Relaxed point defects in ScNiAl (P-62m)

Each is one defect in a periodic cell, named by the atoms that it adds and removes. Nearby atoms may have rearranged, and its site needn't be the most stable one. Unless it was free, the lattice is the bulk crystal's, which may come from another functional.

One Sc vacancy (Al18Ni18Sc17), relaxed in r2SCAN:
53
Lattice="3.4016 -5.8918 7.0638 -6.8033 0 7.0638 -3.4016 -5.8918 -7.0638" pbc="T T T"
Ni -3.435 -5.88 -3.498
Al -2.591 -7.291 -1.618
Al -2.65 -4.492 -1.607
Al -5.117 -5.974 -1.464
Sc -1.411 -2.399 -0.052
Sc -1.393 -9.385 -0.043
Sc -4.814 -8.46 0.04
Sc -4.869 -3.322 0.04
Sc -0.51 -5.884 0.077
Ni -7.69 -5.903 0.153
Ni -3.409 -5.898 0.277
Al -5.488 -5.878 1.442
Al -9.339 -7.258 1.629
Al -9.319 -4.523 1.622
Ni -3.415 -9.884 1.743
Ni -6.898 -7.921 1.658
Ni -3.431 -1.896 1.743
Ni 0.08 -7.907 1.799
Al -2.494 -7.484 1.777
Al -2.512 -4.281 1.761
Ni -6.899 -3.859 1.764
Ni 0.079 -3.862 1.795
Ni -3.597 -5.877 3.197
Sc -4.921 -8.269 3.396
Sc -0.64 -5.856 3.437
Sc -1.331 -9.448 3.49
Sc -4.857 -3.451 3.473
Sc -1.368 -2.317 3.548
Sc -7.478 -5.899 3.605
Al -2.605 -7.223 5.093
Al -2.627 -4.445 5.138
Ni -0.112 -7.881 5.244
Al -5.043 -5.906 5.209
Al 1.579 -5.892 5.24
Ni -6.791 -3.958 5.343
Ni -0.05 -3.909 5.263
Al -5.776 -10.301 5.431
Ni -6.732 -7.858 5.374
Ni -3.362 -1.96 5.41
Al -5.758 -1.457 5.432
Sc -0.702 -5.906 7.023
Sc -4.757 -8.207 7.108
Ni -3.394 -5.926 7.053
Sc -4.767 -3.598 7.066
Al 1.746 -5.892 8.736
Al -2.592 -7.294 8.944
Al -2.586 -4.502 8.918
Al -5.007 -5.892 8.993
Sc -0.487 -5.914 10.603
Sc -4.81 -8.365 10.704
Sc -4.783 -3.401 10.686
Ni -3.303 -5.874 10.846
Ni -3.488 -5.891 13.943

One Ni vacancy (Al18Ni17Sc18), relaxed in r2SCAN:
53
Lattice="3.4016 -5.8918 7.0638 -6.8033 0 7.0638 -3.4016 -5.8918 -7.0638" pbc="T T T"
Ni -3.402 -5.892 -3.724
Al -2.598 -7.285 -1.83
Al -5.01 -5.892 -1.83
Al -2.598 -4.499 -1.83
Sc -1.498 -9.19 0.023
Sc -4.774 -8.27 0.036
Sc -7.21 -5.892 0.023
Sc -0.656 -5.892 0.036
Sc -4.774 -3.514 0.036
Sc -1.498 -2.594 0.023
Ni -3.402 -5.892 0.064
Ni -3.435 -9.821 1.768
Ni -6.788 -7.885 1.768
Ni 0.018 -7.828 1.768
Ni 0.018 -3.956 1.768
Ni -6.788 -3.898 1.768
Ni -3.435 -1.962 1.768
Al -2.585 -7.306 1.91
Al -5.035 -5.892 1.91
Al -2.585 -4.478 1.91
Sc -1.367 -9.416 3.453
Sc -7.47 -5.892 3.453
Sc -1.367 -2.368 3.453
Sc -4.849 -8.398 3.571
Sc -0.508 -5.892 3.571
Sc -4.849 -3.385 3.571
Ni -3.402 -5.892 3.736
Ni -3.38 -9.859 5.3
Ni -6.848 -7.857 5.3
Ni 0.023 -7.894 5.3
Al -2.493 -7.465 5.261
Al -5.219 -5.892 5.261
Al -2.493 -4.318 5.261
Ni -6.848 -3.927 5.3
Ni 0.023 -3.889 5.3
Ni -3.38 -1.925 5.3
Al -5.977 -10.353 5.478
Al 1.75 -5.892 5.478
Al -5.977 -1.431 5.478
Ni -3.402 -5.892 6.883
Sc -4.784 -8.286 7.029
Sc -0.638 -5.892 7.029
Sc -4.784 -3.498 7.029
Al -5.959 -10.321 8.655
Al 1.712 -5.892 8.655
Al -5.959 -1.463 8.655
Al -2.59 -7.297 8.803
Al -5.024 -5.892 8.803
Al -2.59 -4.486 8.803
Sc -4.787 -8.291 10.623
Sc -0.631 -5.892 10.623
Sc -4.787 -3.493 10.623
Ni -3.402 -5.892 10.719

One Al vacancy (Al17Ni18Sc18), relaxed in r2SCAN:
53
Lattice="3.4016 -5.8918 7.0638 -6.8033 0 7.0638 -3.4016 -5.8918 -7.0638" pbc="T T T"
Ni -3.415 -5.892 -6.873
Ni -3.397 -5.892 -3.728
Al -5.036 -5.892 -1.852
Al -2.589 -7.288 -1.822
Al -2.589 -4.496 -1.822
Sc -1.463 -9.276 0.037
Sc -4.792 -8.234 0.043
Sc -0.669 -5.892 0.03
Sc -4.792 -3.55 0.043
Sc -1.463 -2.508 0.037
Sc -7.234 -5.892 0.078
Ni -3.451 -5.892 0.072
Ni -3.455 -9.805 1.775
Ni -6.821 -7.931 1.764
Ni -0.006 -7.813 1.769
Ni -0.006 -3.97 1.769
Ni -6.821 -3.853 1.764
Ni -3.455 -1.978 1.775
Al -2.656 -7.278 1.951
Al -2.656 -4.505 1.951
Ni -4.911 -5.892 2.127
Sc -7.369 -5.892 3.436
Sc -1.39 -9.376 3.482
Sc -4.911 -8.39 3.524
Sc -4.911 -3.394 3.524
Sc -1.39 -2.407 3.482
Sc -0.438 -5.892 3.564
Al -5.086 -5.892 5.123
Al -2.557 -7.368 5.17
Al -2.557 -4.416 5.17
Ni -3.388 -9.837 5.28
Ni 0.001 -7.893 5.306
Ni -6.846 -7.845 5.298
Ni -6.846 -3.938 5.298
Ni 0.001 -3.89 5.306
Ni -3.388 -1.946 5.28
Al -5.973 -10.369 5.432
Al 1.765 -5.892 5.432
Al -5.973 -1.415 5.432
Ni -3.416 -5.892 6.887
Sc -4.783 -8.262 6.989
Sc -0.665 -5.892 6.993
Sc -4.783 -3.522 6.989
Al -5.904 -10.221 8.781
Al -2.6 -7.286 8.768
Al -5.023 -5.892 8.776
Al 1.583 -5.892 8.799
Al -2.6 -4.497 8.768
Al -5.904 -1.563 8.781
Sc -4.782 -8.275 10.625
Sc -0.668 -5.892 10.624
Sc -4.782 -3.508 10.625
Ni -3.414 -5.892 10.658
